Relaxed structures from a DFT study of an adlayer of NH on Si-terminated hexagonal MoSi2(10-11)

They can include metastable forms and reference structures, such as a clean host or a free molecule. Learned potentials proposed many of the starting structures, and made any amorphous part.

A slab (H18Mo18N18Si42), relaxed in rev-vdW-DF2 with the first 27 atoms held:
96
Lattice="10.3614 0 0 -1.1248 10.3002 0 0 0 22.5" pbc="T T F"
Si 4.466 0.665 6
Si 9.451 2.389 6.018
Si 7.545 4.098 6
Si 2.169 5.822 6.018
Si 0.262 7.532 6
Si 5.248 9.255 6.018
Si 1.502 1.751 6.596
Si 4.58 5.184 6.596
Si 7.659 8.617 6.596
Si 7.383 1.099 7.139
Mo 5.476 2.832 7.148
Si 0.1 4.532 7.139
Mo 8.555 6.265 7.148
Si 3.179 7.965 7.139
Mo 1.273 9.699 7.148
Mo 9.818 0.487 7.717
Mo 2.536 3.92 7.717
Mo 5.614 7.354 7.717
Si 3.408 1.566 8.296
Mo 8.417 3.292 8.287
Si 6.487 4.999 8.296
Mo 1.134 6.726 8.287
Si -0.796 8.433 8.296
Mo 4.213 10.159 8.287
Si 0.491 2.657 8.839
Si 3.57 6.09 8.839
Si 6.649 9.524 8.839
Si 4.497 3.824 9.25
Si 1.435 0.331 9.264
Si 7.551 7.281 9.329
Si 6.315 2.051 9.376
Si 9.447 5.546 9.35
Si 2.18 8.911 9.388
Si 8.689 1.441 10.119
Si 1.398 4.938 10.24
Si 4.498 8.386 10.261
Si 4.226 0.694 10.548
Mo 2.465 2.568 10.52
Si 7.276 4.103 10.459
Mo 5.476 5.97 10.467
Si -0.07 7.581 10.622
Mo 8.574 9.435 10.576
Mo 9.631 3.686 11.088
Mo 6.609 0.283 11.208
Mo 2.289 7.13 11.264
Si 0.457 1.427 11.403
Mo 5.189 3.004 11.45
Mo 8.15 6.314 11.53
Si 3.575 4.886 11.553
Mo 1.047 9.932 11.558
Si 6.376 7.986 12.09
Si 7.634 2.302 12.396
N 9.497 5.164 12.643
Si 6.35 5.008 12.742
N 0.129 2.595 12.77
N 2.175 8.655 12.792
N 3.33 6.061 12.921
N 8.949 9.558 12.896
N 5.191 0.44 12.955
N 6.344 9.543 12.973
N 2.819 2.622 13.063
Si 0.551 6.09 13.053
H -0.54 10.128 13.106
N 6.522 3.356 13.294
H 9.74 2.252 13.393
H 3.668 3.101 13.409
N 7.715 7.24 13.435
H 9.062 4.776 13.489
Si 4.712 6.962 13.515
H 1.452 8.338 13.466
H 5.483 9.657 13.525
H 5.543 1.122 13.64
H 2.744 5.693 13.69
Si 3.282 9.486 13.846
Si 2.456 0.993 13.852
Si 1.344 3.205 13.852
Si 7.624 10.23 13.889
N 8.298 1.551 13.997
Si 8.962 8.199 14.062
H 6.14 3.084 14.205
H 7.295 6.633 14.157
N 1.222 4.854 14.255
N 5.683 5.717 14.262
N 0.03 7.317 14.314
N 4.094 8.158 14.646
H 8.427 2.121 14.836
N 3.527 0.161 14.947
H 5.198 5.057 14.876
N 1.444 1.937 15.013
H 0.622 7.5 15.125
H 1.297 5.102 15.242
N 8.295 9.339 15.244
H 4.731 8.376 15.416
H 0.693 1.542 15.578
H 3.277 0.015 15.922
H 7.835 9.098 16.12

A slab (H18Mo18N18Si42), relaxed in rev-vdW-DF2 with the first 27 atoms held:
96
Lattice="10.3614 0 0 -1.1248 10.3002 0 0 0 22.5" pbc="T T F"
Si 4.466 0.665 6
Si 9.451 2.389 6.018
Si 7.545 4.098 6
Si 2.169 5.822 6.018
Si 0.262 7.532 6
Si 5.248 9.255 6.018
Si 1.502 1.751 6.596
Si 4.58 5.184 6.596
Si 7.659 8.617 6.596
Si 7.383 1.099 7.139
Mo 5.476 2.832 7.148
Si 0.1 4.532 7.139
Mo 8.555 6.265 7.148
Si 3.179 7.965 7.139
Mo 1.273 9.699 7.148
Mo 9.818 0.487 7.717
Mo 2.536 3.92 7.717
Mo 5.614 7.354 7.717
Si 3.408 1.566 8.296
Mo 8.417 3.292 8.287
Si 6.487 4.999 8.296
Mo 1.134 6.726 8.287
Si -0.796 8.433 8.296
Mo 4.213 10.159 8.287
Si 0.491 2.657 8.839
Si 3.57 6.09 8.839
Si 6.649 9.524 8.839
Si 1.438 0.354 9.251
Si 4.501 3.811 9.273
Si 7.572 7.231 9.303
Si 6.322 2.062 9.369
Si 9.452 5.538 9.361
Si 2.14 8.907 9.373
Si 8.678 1.452 10.116
Si 1.393 4.914 10.201
Si 4.414 8.437 10.259
Si 4.205 0.691 10.536
Mo 2.44 2.549 10.547
Si 7.261 4.169 10.468
Mo 5.376 6.091 10.633
Si -0.056 7.566 10.624
Mo 8.553 9.426 10.563
Mo 9.64 3.664 11.09
Mo 6.604 0.286 11.205
Mo 2.301 7.084 11.259
Si 0.423 1.411 11.415
Mo 5.226 2.945 11.458
Si 3.501 4.766 11.537
Mo 1.002 9.919 11.535
Mo 8.203 6.322 11.556
Si 6.521 8.21 11.564
Si 7.649 2.296 12.395
N 9.56 5.145 12.617
N 2.196 8.672 12.703
N 0.066 2.536 12.807
Si 6.439 5.054 12.769
N 5.25 0.583 12.946
N 6.313 9.378 12.9
N 8.951 9.509 12.881
N 3.156 5.832 12.955
N 2.71 2.591 13.064
Si 0.576 6.092 13.107
H -0.581 10.13 13.11
Si 4.592 6.768 13.185
N 6.546 3.382 13.278
H 9.678 2.166 13.413
H 3.597 3.031 13.361
H 1.499 8.373 13.413
H 9.104 4.784 13.463
N 7.903 7.091 13.538
H 5.521 9.131 13.504
H 5.81 1.02 13.697
Si 3.326 9.529 13.69
Si 2.395 0.931 13.846
H 2.638 5.467 13.771
Si 7.568 10.116 13.832
Si 1.266 3.15 13.912
N 8.213 1.442 13.968
Si 9.023 8.161 14.105
H 6.113 3.112 14.166
N 5.641 5.773 14.177
H 7.22 6.721 14.208
N 1.115 4.789 14.347
N 0.164 7.378 14.33
N 4.218 8.139 14.259
H 8.375 1.967 14.832
H 5.24 5.197 14.919
N 2.309 10.275 14.88
N 1.421 1.856 15.041
H 0.847 7.677 15.029
H 4.826 8.155 15.081
N 8.279 9.323 15.228
H 1.108 5.037 15.338
H 0.72 1.434 15.65
H 3.737 0.345 15.78
H 7.826 9.078 16.107

A slab (H20Mo18N20Si42), relaxed in rev-vdW-DF2 with the first 27 atoms held:
100
Lattice="10.3614 0 0 -1.1248 10.3002 0 0 0 22.5" pbc="T T F"
Si 4.466 0.665 6
Si 9.451 2.389 6.018
Si 7.545 4.098 6
Si 2.169 5.822 6.018
Si 0.262 7.532 6
Si 5.248 9.255 6.018
Si 1.502 1.751 6.596
Si 4.58 5.184 6.596
Si 7.659 8.617 6.596
Si 7.383 1.099 7.139
Mo 5.476 2.832 7.148
Si 0.1 4.532 7.139
Mo 8.555 6.265 7.148
Si 3.179 7.965 7.139
Mo 1.273 9.699 7.148
Mo 9.818 0.487 7.717
Mo 2.536 3.92 7.717
Mo 5.614 7.354 7.717
Si 3.408 1.566 8.296
Mo 8.417 3.292 8.287
Si 6.487 4.999 8.296
Mo 1.134 6.726 8.287
Si -0.796 8.433 8.296
Mo 4.213 10.159 8.287
Si 0.491 2.657 8.839
Si 3.57 6.09 8.839
Si 6.649 9.524 8.839
Si 1.468 0.354 9.282
Si 7.583 7.224 9.31
Si 6.334 2.083 9.403
Si 4.444 3.832 9.419
Si 9.471 5.511 9.353
Si 2.198 8.957 9.37
Si 8.744 1.406 10.124
Si 1.413 4.958 10.085
Si 4.534 8.254 10.083
Si 4.288 0.874 10.453
Mo 2.363 2.603 10.456
Si 7.264 4.15 10.511
Si -0.051 7.599 10.606
Mo 8.541 9.374 10.616
Mo 6.673 0.141 11.081
Mo 9.661 3.589 11.077
Mo 2.307 7.12 11.126
Mo 5.073 5.933 11.201
Si 0.546 1.245 11.446
Mo 8.253 6.226 11.488
Mo 1.34 9.976 11.535
Mo 5.224 2.974 11.611
Si 6.531 8.011 11.896
N 3.635 9.941 12.277
Si 7.574 2.16 12.365
N 2.367 3.273 12.527
Si 3.167 4.784 12.559
H 5.053 0.524 12.721
N 9.473 4.974 12.73
N -0.02 2.28 12.792
N 1.745 8.378 12.781
Si 6.612 5.057 12.907
N 1.784 5.947 12.919
N 6.127 9.414 12.976
N 8.867 9.58 13.02
N 7.739 7.308 13.246
H -0.656 10.169 13.18
N 6.728 3.401 13.321
H 0.979 7.99 13.328
H 9.59 1.891 13.373
H 8.908 4.404 13.376
H 2.249 6.543 13.619
Si 3.096 8.946 13.647
H 5.331 9.199 13.589
N 4.428 2.06 13.654
Si 0.29 5.646 13.749
Si 2.953 0.979 13.774
Si 1.217 3.003 13.769
Si 4.749 6.309 13.795
Si 7.407 10.085 13.94
N 8.07 1.398 14.041
H 7.238 6.793 14.026
H 4.223 2.978 14.1
Si 8.887 8.168 14.109
H 5.193 1.643 14.205
H 6.402 3.145 14.252
N 3.774 4.931 14.253
N 4.099 7.796 14.463
N 6.254 5.767 14.553
N -0.197 7.124 14.602
H 8.347 2.015 14.808
N 0.587 4.293 14.778
N 2.461 9.995 14.839
N 1.903 1.873 14.852
H 3.065 5.005 14.986
H 6.076 5.09 15.299
N 8.046 9.166 15.293
H 0.414 7.456 15.356
H 1.347 1.339 15.521
H 4.069 7.872 15.484
H 0.988 4.332 15.713
H 2.969 10.268 15.683
H 7.537 8.815 16.103

A slab (H20Mo18N20Si42), relaxed in rev-vdW-DF2 with the first 27 atoms held:
100
Lattice="10.3614 0 0 -1.1248 10.3002 0 0 0 22.5" pbc="T T F"
Si 4.466 0.665 6
Si 9.451 2.389 6.018
Si 7.545 4.098 6
Si 2.169 5.822 6.018
Si 0.262 7.532 6
Si 5.248 9.255 6.018
Si 1.502 1.751 6.596
Si 4.58 5.184 6.596
Si 7.659 8.617 6.596
Si 7.383 1.099 7.139
Mo 5.476 2.832 7.148
Si 0.1 4.532 7.139
Mo 8.555 6.265 7.148
Si 3.179 7.965 7.139
Mo 1.273 9.699 7.148
Mo 9.818 0.487 7.717
Mo 2.536 3.92 7.717
Mo 5.614 7.354 7.717
Si 3.408 1.566 8.296
Mo 8.417 3.292 8.287
Si 6.487 4.999 8.296
Mo 1.134 6.726 8.287
Si -0.796 8.433 8.296
Mo 4.213 10.159 8.287
Si 0.491 2.657 8.839
Si 3.57 6.09 8.839
Si 6.649 9.524 8.839
Si 1.466 0.355 9.284
Si 7.582 7.223 9.316
Si 6.34 2.081 9.401
Si 4.441 3.833 9.422
Si 9.471 5.511 9.356
Si 2.198 8.96 9.373
Si 8.75 1.408 10.131
Si 1.412 4.964 10.088
Si 4.531 8.254 10.086
Mo 2.348 2.608 10.422
Si 4.286 0.866 10.474
Si 7.274 4.144 10.512
Si -0.058 7.599 10.617
Mo 8.542 9.375 10.617
Mo 6.674 0.14 11.08
Mo 9.665 3.592 11.081
Mo 2.301 7.131 11.124
Mo 5.084 5.935 11.208
Si 0.562 1.245 11.455
Mo 8.249 6.213 11.496
Mo 1.338 9.969 11.542
Mo 5.243 2.958 11.614
Si 6.539 8.007 11.907
N 3.67 9.956 12.282
Si 7.582 2.148 12.366
N 2.334 3.373 12.526
Si 3.147 4.923 12.544
H 5.019 0.55 12.8
N -0.004 2.292 12.798
N 9.462 4.961 12.753
N 1.764 8.39 12.797
H 3.217 2.809 12.859
Si 6.608 5.024 12.914
N 1.733 5.981 12.947
N 6.148 9.424 12.967
N 8.878 9.574 13.031
H -0.637 10.155 13.185
N 6.697 3.363 13.316
N 7.742 7.3 13.254
H 0.996 8.011 13.346
H 9.594 1.901 13.37
N 4.36 2.021 13.417
H 8.893 4.385 13.39
H 2.194 6.581 13.647
Si 3.14 8.944 13.637
H 5.35 9.23 13.583
Si 3.014 0.918 13.797
Si 1.191 3.016 13.807
Si 0.256 5.654 13.78
Si 4.788 6.326 13.811
Si 7.42 10.092 13.942
N 8.12 1.411 14.023
H 7.255 6.766 14.029
Si 8.877 8.168 14.125
H 4.512 2.653 14.217
H 6.317 3.032 14.204
N 3.762 4.985 14.225
N 4.167 7.824 14.464
N 6.276 5.737 14.565
N -0.217 7.125 14.638
N 1.972 1.893 14.828
H 8.319 2.023 14.815
N 0.565 4.295 14.813
N 2.506 9.963 14.873
H 3.083 5.041 14.987
H 6.081 5.051 15.297
N 8.033 9.17 15.301
H 0.393 7.455 15.393
H 1.445 1.399 15.549
H 4.095 7.894 15.484
H 3.116 10.294 15.626
H 1.004 4.356 15.731
H 7.51 8.819 16.102

A slab (H20Mo18N20Si42), relaxed in rev-vdW-DF2 with the first 27 atoms held:
100
Lattice="10.3614 0 0 -1.1248 10.3002 0 0 0 22.5" pbc="T T F"
Si 4.466 0.665 6
Si 9.451 2.389 6.018
Si 7.545 4.098 6
Si 2.169 5.822 6.018
Si 0.262 7.532 6
Si 5.248 9.255 6.018
Si 1.502 1.751 6.596
Si 4.58 5.184 6.596
Si 7.659 8.617 6.596
Si 7.383 1.099 7.139
Mo 5.476 2.832 7.148
Si 0.1 4.532 7.139
Mo 8.555 6.265 7.148
Si 3.179 7.965 7.139
Mo 1.273 9.699 7.148
Mo 9.818 0.487 7.717
Mo 2.536 3.92 7.717
Mo 5.614 7.354 7.717
Si 3.408 1.566 8.296
Mo 8.417 3.292 8.287
Si 6.487 4.999 8.296
Mo 1.134 6.726 8.287
Si -0.796 8.433 8.296
Mo 4.213 10.159 8.287
Si 0.491 2.657 8.839
Si 3.57 6.09 8.839
Si 6.649 9.524 8.839
Si 1.444 0.396 9.279
Si 7.599 7.213 9.283
Si 6.268 2.062 9.442
Si 4.401 3.821 9.446
Si 9.474 5.54 9.366
Si 2.178 9.043 9.445
Si 8.715 1.437 10.064
Si 1.444 4.95 10.057
Si 4.504 8.271 10.071
Mo 8.543 9.418 10.425
Mo 2.321 2.582 10.459
Si 7.293 4.181 10.496
Si -0.028 7.629 10.618
Si 4.261 0.725 10.874
Mo 9.702 3.596 11.015
Mo 6.825 0.101 11.089
Mo 5.216 5.903 11.056
Mo 2.346 7.175 11.079
Si 0.368 1.325 11.476
Mo 8.372 6.344 11.531
Mo 5.271 3.044 11.644
Si 6.606 8.054 11.619
Mo 0.956 9.955 11.605
Si 7.608 2.119 12.432
N 2.283 3.539 12.521
Si 3.045 5.123 12.496
N 4.121 10.241 12.48
N 9.659 4.933 12.555
N 2.1 8.588 12.696
N -0.06 2.387 12.842
H 3.161 3.024 12.863
Si 6.746 5.131 12.886
N 6.563 9.249 12.941
H 5.39 0.804 13.044
N 1.641 6.183 12.972
H 9.057 4.376 13.183
N 6.833 3.449 13.341
N 4.385 2.228 13.42
H 1.394 8.226 13.35
H 9.564 2.015 13.46
H 5.751 9.081 13.567
Si 3.383 9.184 13.635
N -0.89 9.735 13.585
Si 4.91 6.484 13.675
H 2.146 6.741 13.665
N 8.93 6.959 13.653
Si 3.058 1.079 13.75
Si 1.12 3.212 13.809
Si 0.105 5.955 13.842
H 0.749 0.229 14.002
N 8.153 1.271 14.049
Si 7.715 9.995 14.011
N 3.81 5.214 14.113
H 8.084 6.576 14.144
H 4.475 2.912 14.188
H 6.416 3.186 14.24
N 6.437 5.998 14.425
N 4.377 8.003 14.388
Si 9.428 8.296 14.634
N 1.937 2.023 14.748
N 0.44 4.474 14.79
N 2.607 10.149 14.836
H 8.284 1.866 14.873
H 3.185 5.319 14.92
N 0.402 7.363 15.125
H 6.3 5.425 15.264
H 4.426 8.05 15.409
N 8.057 9.051 15.451
H 4.288 0.221 15.611
H 1.708 1.758 15.704
H 0.828 4.569 15.73
H 1.216 7.651 15.67
H 7.36 8.536 15.99
